Relaxed structures: In0.375Ga0.625As/In0.6875Al0.3125P on In0.375Ga0.625As(001)

Each layer is strained to the substrate's lattice, and an alloy is one quasirandom cell.

A superlattice of the two layers (Al6As24Ga15In27P24), relaxed in r2SCAN:
96
Lattice="8.2222 0 0 0 8.2222 0 0 0 34.4765" pbc="T T T"
Ga 4.106 4.139 0.709
Ga 0.006 4.153 0.671
Ga 4.106 8.175 0.748
In 0.007 8.196 0.775
As 2.05 4.197 2.072
As 6.173 4.2 2.061
As 2.172 8.126 2.223
As 6.053 8.124 2.21
In 2.095 2.098 3.62
In 6.127 2.097 3.609
Ga 2.092 6.114 3.606
Ga 6.132 6.115 3.601
As 8.221 6.155 4.932
As 8.219 2.045 5.115
As 4.113 6.052 5.053
As 4.115 2.161 5.235
In -0.001 4.149 6.606
Ga 4.113 4.149 6.615
In 4.112 8.176 6.614
In 8.221 8.165 6.612
As 2.159 4.13 8.085
As 6.064 4.13 8.087
As 2.055 8.216 8.211
As 6.168 8.216 8.212
Ga 2.091 2.104 9.513
Ga 6.132 2.104 9.514
Ga 2.09 6.131 9.504
Ga 6.133 6.131 9.505
As 0 2.19 10.847
As 0 6.05 10.798
As 4.112 6.161 10.904
As 4.112 2.067 10.956
Ga 4.112 4.149 12.315
Ga 0 4.155 12.329
In 0 8.204 12.252
Ga 4.112 8.19 12.294
As 2.072 4.205 13.703
As 6.151 4.203 13.706
As 2.143 8.137 13.723
As 6.079 8.139 13.726
In 2.099 2.056 15.195
In 6.123 2.056 15.203
Ga 2.095 6.178 15.177
Ga 6.128 6.178 15.18
As 0.002 6.186 16.504
As 4.11 6.256 16.628
As 0.004 2.044 16.696
As 4.107 1.96 16.823
In 0.006 4.164 18.159
In 4.106 4.158 18.192
In 0.005 8.175 18.213
Al 4.107 8.179 18.201
P 2.048 4.131 19.649
P 6.175 4.12 19.628
P 2.174 8.19 19.599
P 6.05 8.2 19.581
In 2.094 2.051 21.095
In 6.129 2.051 21.088
In 2.095 6.163 21.14
In 6.13 6.162 21.095
P 8.22 2.043 22.535
P 8.203 6.175 22.529
P 4.136 6.058 22.647
P 4.114 2.158 22.653
Al 4.13 4.121 24.021
In 8.196 4.12 24.015
In 4.134 8.209 24.007
In 8.195 8.21 24.01
P 2.164 4.211 25.37
P 2.054 8.12 25.431
P 6.164 0.001 25.525
P 6.05 4.108 25.463
Al 2.088 6.163 26.747
In 2.092 2.06 26.752
Al 6.131 2.054 26.755
Al 6.134 6.165 26.752
P 8.119 2.074 28.036
P -0.001 6.143 27.954
P 4.113 6.27 28.071
P 4.217 1.95 28.155
In 4.132 4.127 29.475
In 8.199 4.127 29.505
Al 4.131 8.207 29.502
In 8.202 8.203 29.467
P 2.15 0.011 30.845
P 2.07 4.095 30.927
P 6.071 8.214 30.891
P 6.149 4.113 30.978
In 2.092 2.04 32.407
In 6.132 2.038 32.424
In 2.092 6.179 32.353
In 6.133 6.181 32.406
P 0.014 6.106 33.803
P 0.005 2.129 33.872
P 4.098 6.172 33.908
P 4.106 2.035 33.978
